Relaxed point defects in Ba6V12O37 (P1)

Each is one defect in a periodic cell, named by the atoms that it adds and removes. Nearby atoms may have rearranged, and its site needn't be the most stable one. Unless it was free, the lattice is the bulk crystal's, which may come from another functional.

One V vacancy (Ba12O74V23, net moment 1 μB), relaxed in r2SCAN:
109
Lattice="-8.4753 0.0335 -7.9034 8.5156 -0.0389 -7.9465 0.0947 -12.7024 -15.8544" pbc="T T T"
O -1.332 -12.665 -29.362
Ba 0.105 -10.633 -27.725
O -1.316 -12.661 -26.165
O 1.498 -12.631 -26.113
O 4.345 -12.714 -25.751
V -2.665 -11.752 -25.836
O 1.07 -9.628 -25.348
V 2.308 -9.482 -24.291
O -2.295 -11.015 -24.248
O 2.409 -11.05 -23.395
O -5.919 -11.019 -23.191
V -1.993 -9.573 -23.209
O 2.11 -8.081 -23.205
O 0.051 -6.43 -22.563
O -0.603 -9.91 -22.394
O 5.193 -9.261 -22.322
O -3.218 -9.31 -22.153
O 4.333 -12.629 -21.863
V 2.827 -11.712 -21.788
V 1.675 -7.151 -21.705
V -5.621 -11.823 -21.612
O 0.435 -5.67 -21.566
O 1.518 -12.659 -21.402
O -2.259 -6.574 -21.375
O 2.849 -10.531 -20.651
O -1.94 -5.596 -20.743
O 1.407 -8.166 -20.476
O -5.6 -10.719 -20.402
Ba 0.124 -10.607 -19.816
Ba 4.391 -8.446 -19.803
Ba -4.223 -8.555 -19.704
O 1.358 -4.407 -19.273
O -2.68 -10.686 -19.086
O 5.74 -10.687 -19.137
O 7.189 -8.463 -19.067
O -1.328 -8.399 -19.147
O 5.776 -6.416 -18.263
O 2.915 -6.28 -18.253
O 1.513 -12.701 -18.243
O -2.725 -6.377 -18.232
O -5.617 -6.265 -18.137
V 1.531 -5.399 -17.988
V -2.649 -11.793 -17.888
V 7.087 -7.361 -17.868
V -1.396 -7.327 -17.918
O 0.1 -6.411 -17.781
O 3.474 -9.382 -17.397
O -0.9 -2.96 -17.369
O 0.855 -9.969 -17.153
O -4.799 -9.106 -17.153
O 1.915 -4.48 -16.506
O -1.802 -8.098 -16.358
V -2.171 -3.2 -16.358
O -2.259 -11.045 -16.307
V 2.249 -9.603 -16.338
O 6.62 -8.111 -16.312
Ba 4.411 -5.928 -15.971
Ba -4.08 -6.459 -15.853
Ba 0.102 -12.58 -15.825
O 2.121 -8.08 -15.394
O -2.358 -1.686 -15.382
V -2.023 -9.557 -15.319
O -1.932 -4.657 -15.327
V 2.059 -3.124 -15.345
O 0.358 -6.165 -14.694
O 0.698 -2.875 -14.462
O -0.693 -9.875 -14.408
O 3.327 -3.547 -14.377
O -5.09 -3.278 -14.28
V 1.745 -7.242 -13.843
V -1.291 -5.387 -13.794
V -2.771 -0.883 -13.827
O -2.4 -6.549 -13.497
O 3.211 -6.511 -13.487
O -5.387 -6.329 -13.467
O 1.411 -0.03 -13.456
O 0.525 -5.821 -13.25
O 1.517 -8.389 -12.718
O 5.861 -2.382 -12.69
O -1.513 -4.252 -12.631
O -2.854 -1.944 -12.59
Ba -4.19 -4.191 -11.876
Ba 4.035 -4.196 -11.833
Ba -0.089 -2.07 -11.825
O 2.764 -1.943 -11.261
O -5.744 -2.09 -11.056
O 1.414 -4.243 -10.979
V 2.727 -0.893 -10.006
V -5.743 -0.915 -9.922
O -4.233 -0.021 -9.922
O 0.059 -6.385 -9.778
V 1.513 -5.403 -9.827
O -3.542 -3.516 -9.404
O 4.941 -3.572 -9.32
O -0.798 -2.723 -9.328
V -2.194 -3.118 -8.463
O 2.348 -1.725 -8.474
O -6.162 -1.547 -8.29
O 1.928 -4.716 -8.229
Ba -0.066 -0.208 -7.899
O -2.006 -4.432 -7.477
V 2.103 -3.126 -7.37
O -2.485 -1.589 -7.443
O 0.768 -2.708 -6.501
V -2.761 -1.064 -5.794
O -4.282 -0.155 -5.689
O -1.433 -0.114 -5.467
Ba 0.042 -2.028 -3.95
O -1.423 -0.048 -2.34
